Relaxed structures: R-3m NaHF2(01-12) on P2/c InTaO4(010)

3 cells of NaHF2(01-12) on 2 of InTaO4(010), with [01-1-1] along [001]; the film is strained by +4.1% and −4.2% in the plane and −0.5% along its normal. The learned potential PET-MAD placed the film on the substrate, for up to three pairs of terminations. DFT then relaxed up to 6 Å on each side of the interface, with the rest of the substrate held and the rest of the film rigid, and the same atoms of each slab alone.

The interface (42 F, 21 H, 16 In, 21 Na, 64 O and 16 Ta atoms), relaxed in r2SCAN+rVV10:
180
Lattice="0.1197 5.1607 0 -9.6746 0 0 0 0 53.76" pbc="T T F"
O -6.085 0.309 6.727
O -1.248 0.309 6.727
O -8.371 2.278 6.727
O -3.533 2.278 6.727
In -4.75 3.875 7.264
In 0.087 3.875 7.264
Ta -7.229 1.293 7.846
Ta -2.392 1.293 7.846
O -6.134 2.853 8.364
O -1.297 2.853 8.364
O -8.2 4.894 8.365
O -3.363 4.894 8.365
O -6.207 0.305 9.513
O -1.37 0.305 9.513
O -8.248 2.276 9.512
O -3.411 2.276 9.512
Ta -7.167 3.87 9.959
Ta -2.329 3.87 9.959
In -4.808 1.29 10.765
In 0.03 1.29 10.765
O -5.931 3.086 11.14
O -1.094 3.086 11.14
O -8.404 4.654 11.139
O -3.566 4.654 11.139
O -5.989 0.511 12.494
O -1.152 0.511 12.494
O -8.463 2.07 12.494
O -3.626 2.07 12.494
In -4.747 3.87 12.835
In 0.09 3.87 12.835
Ta -7.226 1.29 13.694
Ta -2.389 1.29 13.694
O -6.149 2.906 14.107
O -1.312 2.906 14.107
O -8.183 4.835 14.107
O -3.346 4.835 14.107
O -6.209 0.326 15.287
O -1.372 0.326 15.287
O -8.243 2.255 15.287
O -3.406 2.255 15.287
Ta -7.166 3.87 15.699
Ta -2.329 3.87 15.699
In -4.807 1.29 16.559
In 0.03 1.29 16.559
O -5.929 3.091 16.9
O -1.092 3.091 16.9
O -8.403 4.65 16.9
O -3.566 4.65 16.9
O -5.989 0.511 18.275
O -1.152 0.511 18.275
O -8.463 2.07 18.275
O -3.626 2.07 18.275
In -4.747 3.87 18.616
In 0.09 3.87 18.616
Ta -7.226 1.29 19.476
Ta -2.389 1.29 19.476
O -6.149 2.906 19.888
O -1.312 2.906 19.888
O -8.183 4.835 19.888
O -3.346 4.835 19.888
O -6.209 0.326 21.068
O -1.372 0.326 21.068
O -8.243 2.255 21.068
O -3.406 2.255 21.068
Ta -7.166 3.87 21.481
Ta -2.329 3.87 21.481
In -4.807 1.29 22.34
In 0.03 1.29 22.34
O -5.929 3.091 22.681
O -1.092 3.091 22.681
O -8.403 4.65 22.681
O -3.566 4.65 22.681
O -1.151 0.518 24.043
O -5.992 0.501 24.058
O -8.463 2.064 24.05
O -3.626 2.077 24.053
In -4.75 3.868 24.409
In 0.086 3.87 24.384
Ta -7.243 1.27 25.246
Ta -2.377 1.302 25.24
O -1.317 2.924 25.645
O -8.179 4.809 25.641
O -3.339 4.863 25.648
O -6.149 2.867 25.67
O -1.332 0.344 26.84
O -6.232 0.298 26.871
O -8.285 2.223 26.855
O -3.394 2.288 26.857
Ta -7.207 3.833 27.278
Ta -2.296 3.899 27.276
In -4.825 1.323 27.984
In 0.01 1.296 28.139
O -3.499 4.783 28.399
O -6.025 3.007 28.463
O -1.111 3.071 28.466
O -8.387 4.667 28.467
F -1.409 0.82 29.983
F -8.434 1.444 30.053
F -4.999 1.12 30.193
Na -0.073 4.193 30.369
Na -6.593 4.808 30.435
H -1.591 1.909 30.606
Na -3.172 4.712 30.618
H -4.979 2.334 30.7
H -8.132 2.362 30.66
F -4.884 3.255 31.126
F -1.747 2.791 31.164
F -7.932 3.281 31.24
F -0.11 4.911 32.777
F -6.494 5.038 32.832
F -3.223 4.93 32.872
H -0.141 0.777 33.227
H -3.33 0.835 33.323
H -6.558 0.894 33.287
Na -1.662 3.355 33.355
Na -8.119 3.476 33.393
Na -4.91 3.482 33.36
F -0.043 1.822 33.727
F -6.499 1.944 33.772
F -3.323 1.864 33.764
F -8.117 3.621 35.607
F -4.892 3.621 35.607
F -1.667 3.621 35.607
Na -6.518 2.098 36.034
Na -3.293 2.098 36.034
Na -0.069 2.098 36.034
H -8.07 4.678 36.033
H -4.846 4.678 36.033
H -1.621 4.678 36.033
F -8.144 0.575 36.46
F -4.919 0.575 36.46
F -1.695 0.575 36.46
F -6.532 2.441 38.271
F -3.307 2.441 38.271
F -0.082 2.441 38.271
Na -8.158 0.918 38.698
Na -4.933 0.918 38.698
Na -1.708 0.918 38.698
H -6.485 3.498 38.698
H -3.26 3.498 38.698
H -0.035 3.498 38.698
F -6.439 4.556 39.125
F -3.215 4.556 39.125
F 0.01 4.556 39.125
F -8.172 1.261 40.935
F -4.947 1.261 40.935
F -1.722 1.261 40.935
H -8.125 2.318 41.362
H -4.9 2.318 41.362
H -1.675 2.318 41.362
Na -6.453 4.899 41.362
Na -3.228 4.899 41.362
Na -0.003 4.899 41.362
F -8.079 3.376 41.789
F -4.854 3.376 41.789
F -1.63 3.376 41.789
F -6.47 5.079 43.633
F -3.245 5.079 43.633
F -0.02 5.079 43.633
H -6.528 0.988 44.01
H -3.303 0.988 44.01
H -0.079 0.988 44.01
Na -8.083 3.57 44.071
Na -4.858 3.57 44.071
Na -1.633 3.57 44.071
F -6.469 2.043 44.4
F -3.244 2.043 44.4
F -0.019 2.043 44.4
F -8.087 3.634 46.394
F -4.862 3.634 46.394
F -1.638 3.634 46.394
Na -6.477 2.105 46.651
Na -3.252 2.105 46.651
Na -0.027 2.105 46.651
H -8.027 4.767 46.747
H -4.802 4.767 46.747
H -1.577 4.767 46.747
F -8.089 0.651 47.033
F -4.864 0.651 47.033
F -1.639 0.651 47.033

The strained slab of R-3m NaHF2(01-12) alone (42 F, 21 H and 21 Na atoms), relaxed in r2SCAN+rVV10:
84
Lattice="0.1197 5.1607 0 -9.6746 0 0 0 0 30.24" pbc="T T F"
F -8.251 1.138 6.787
F -5.026 1.138 6.787
F -1.801 1.138 6.787
H -8.195 2.178 7.076
H -4.97 2.178 7.077
H -1.745 2.178 7.076
Na -6.52 4.84 7.179
Na -3.295 4.84 7.179
Na -0.07 4.84 7.179
F -8.133 3.321 7.433
F -4.908 3.321 7.433
F -1.683 3.321 7.433
F -6.526 4.908 9.424
F -3.301 4.908 9.424
F -0.076 4.908 9.424
H -6.583 0.814 9.811
H -3.36 0.814 9.811
H -0.134 0.814 9.811
Na -8.137 3.385 9.754
Na -4.912 3.385 9.754
Na -1.687 3.385 9.754
F -6.523 1.878 10.183
F -3.298 1.878 10.183
F -0.073 1.878 10.183
F -8.136 3.572 12.031
F -4.911 3.572 12.031
F -1.686 3.572 12.031
Na -6.537 2.049 12.458
Na -3.312 2.049 12.458
Na -0.087 2.049 12.458
H -8.089 4.629 12.458
H -4.864 4.629 12.458
H -1.639 4.629 12.458
F -8.163 0.525 12.885
F -4.938 0.525 12.885
F -1.713 0.525 12.885
F -6.551 2.392 14.696
F -3.326 2.392 14.696
F -0.101 2.392 14.696
Na -8.177 0.869 15.123
Na -4.952 0.869 15.123
Na -1.727 0.869 15.123
H -6.504 3.449 15.122
H -3.279 3.449 15.122
H -0.054 3.449 15.122
F -6.458 4.506 15.549
F -3.233 4.506 15.549
F -0.008 4.506 15.549
F -8.19 1.212 17.36
F -4.965 1.212 17.36
F -1.741 1.212 17.36
H -8.144 2.269 17.787
H -4.919 2.269 17.787
H -1.694 2.269 17.787
Na -6.472 4.849 17.787
Na -3.247 4.849 17.787
Na -0.022 4.849 17.787
F -8.098 3.326 18.214
F -4.873 3.326 18.214
F -1.648 3.326 18.214
F -6.488 5.029 20.057
F -3.263 5.029 20.057
F -0.038 5.029 20.057
H -6.547 0.938 20.435
H -3.322 0.938 20.435
H -0.097 0.938 20.435
Na -8.101 3.521 20.495
Na -4.877 3.521 20.495
Na -1.652 3.521 20.495
F -6.487 1.993 20.825
F -3.262 1.993 20.825
F -0.037 1.993 20.825
F -8.106 3.585 22.818
F -4.881 3.585 22.818
F -1.656 3.585 22.818
Na -6.495 2.056 23.075
Na -3.271 2.056 23.075
Na -0.046 2.056 23.075
H -8.045 4.718 23.171
H -4.821 4.718 23.171
H -1.596 4.718 23.171
F -8.107 0.602 23.458
F -4.882 0.602 23.458
F -1.658 0.602 23.458
